Relaxed structures from a DFT study of one Ru atom on free-standing monolayer h-BN with a single B vacancy, at 2% biaxial tension

They can include metastable forms and reference structures, such as a clean host or a free molecule. Learned potentials proposed many of the starting structures, and made any amorphous part.

A slab (B35N36Ru, net moment 3 μB), relaxed in r2SCAN+rVV10:
72
Lattice="15.2964 0 0 -7.6482 13.247 0 0 0 14" pbc="T T F"
B 7.647 0.001 6.337
N -2.554 5.898 6.332
N -0.001 5.902 6.328
N 2.552 5.898 6.332
B -1.277 6.63 6.323
B 1.275 6.63 6.323
B 3.824 6.623 6.336
B 11.47 6.623 6.336
N -3.818 8.087 6.332
N -1.274 8.097 6.317
N 1.271 8.097 6.317
N 3.816 8.087 6.332
B -2.546 8.827 6.324
B -0.001 8.832 6.316
B 2.543 8.827 6.323
N -2.538 10.296 6.329
N -0.001 10.301 6.317
N 2.536 10.296 6.328
B -1.27 11.037 6.324
B 1.267 11.037 6.323
N -1.265 12.509 6.332
N 1.263 12.509 6.332
B 5.119 0 6.358
B 10.175 0 6.357
N 5.104 1.474 6.381
N 7.647 1.473 6.351
N 10.19 1.474 6.38
B 3.828 2.211 6.423
B 6.375 2.21 6.363
B 8.919 2.21 6.362
B 11.465 2.211 6.423
N -1.289 3.719 6.38
N 1.287 3.719 6.38
N 3.827 3.685 6.38
N 6.374 3.681 6.365
N 8.92 3.681 6.365
N 11.466 3.685 6.38
B -0.001 4.438 6.362
B 2.559 4.434 6.357
B 5.101 4.417 6.363
B 7.647 4.416 6.363
B 10.193 4.417 6.362
B 12.735 4.434 6.357
N 5.099 5.887 6.35
N 7.647 5.886 6.365
N 10.195 5.887 6.35
B 6.373 6.62 6.362
B 8.921 6.62 6.363
N 6.37 8.089 6.38
N 8.923 8.089 6.38
B 5.087 8.813 6.357
B 7.647 8.825 6.423
B 10.207 8.813 6.357
N -5.073 10.272 6.381
N 5.07 10.272 6.38
B -3.806 11.028 6.363
B 3.804 11.028 6.362
N -3.785 12.503 6.381
N 3.782 12.503 6.38
N 2.557 1.477 6.526
N 12.737 1.477 6.525
B -1.294 2.263 6.534
B 1.292 2.263 6.534
N 7.647 10.294 6.526
B -6.336 10.996 6.535
B 6.334 10.996 6.534
B -5.043 13.236 6.535
B 5.041 13.236 6.534
N -0.001 1.655 6.738
N -6.217 12.42 6.739
N 6.214 12.42 6.739
Ru -0.002 0.001 7.684
